Relaxed point defects in Na2NiTaSe4 (C2/c)

Each is one defect in a periodic cell, named by the atoms that it adds and removes. Nearby atoms may have rearranged, and its site needn't be the most stable one. Unless it was free, the lattice is the bulk crystal's, which may come from another functional.

One Ta vacancy (Na16Ni8Se32Ta7, net moment 4.1 μB), relaxed in r2SCAN+rVV10:
63
Lattice="0 -11.318 0 -5.9135 0 -11.1975 18.6349 -11.318 10.7359" pbc="T T T"
Na -4.504 -9.584 -9.501
Na -4.559 -5.169 -8.668
Ta -1.274 -8.395 -8.449
Ni -1.432 -5.585 -8.419
Se -2.514 -10.155 -7.333
Se -2.49 -3.913 -7.064
Se -0.416 -6.949 -6.732
Na 4.381 -6.373 -4.986
Se 1.849 -4.722 -4.915
Se 1.476 -9.711 -4.805
Na -1.433 -8.938 -4.759
Na -1.404 -4.756 -4.461
Se 6.132 -9.622 -3.788
Se -0.272 -1.784 -3.674
Se 6.209 -15.83 -3.409
Ni 1.79 -14.29 -3.326
Ni 7.818 -11.275 -3.272
Se 3.523 -12.65 -3.156
Ta 1.417 -11.463 -3.17
Ta 7.813 -14.087 -3.022
Ni 8.289 -16.931 -2.859
Ta 1.665 -5.864 -2.786
Ni 1.336 -8.643 -2.648
Se -0.438 -7.022 -2.564
Se 3.403 -7.468 -2.436
Se 6.912 -12.52 -1.422
Se 7.838 -18.524 -1.17
Na 4.613 -14.582 -1.166
Na 4.62 -10.189 -1.18
Se 1.751 -4.072 -1.164
Se 1.001 -10.39 -1.057
Na 11.791 -16.616 -0.629
Na 9.801 -8.358 0.73
Se 9.63 -11.219 0.762
Se 12.567 -13.83 1.072
Se 3.498 -12.601 1.096
Se 12.447 -18.665 1.24
Se 5.875 -15.811 1.178
Na 8.094 -13.714 1.166
Se 9.673 -16.202 1.344
Se 3.318 -7.052 1.289
Se 6.305 -9.521 1.397
Ta 11.153 -12.256 2.272
Ni 5.009 -11.245 2.4
Ta 4.8 -14.087 2.491
Ni 10.906 -17.641 2.65
Ni 11.197 -14.986 2.689
Na 14.539 -12.785 3.246
Na 7.788 -5.683 3.324
Se 12.508 -10.72 3.457
Na 8.268 -10.346 3.511
Se 6.428 -12.734 3.6
Se 9.66 -7.86 3.829
Se 9.842 -13.468 3.903
Se 12.036 -16.393 4.255
Na 12.658 -19.373 4.372
Na 11.44 -12.098 5.901
Se 14.279 -12.843 6.214
Se 14.702 -18.169 6.307
Ta 14.081 -19.787 8.012
Se 15.791 -10.131 8.264
Se 15.736 -15.2 8.928
Na 17.203 -12.38 9.752
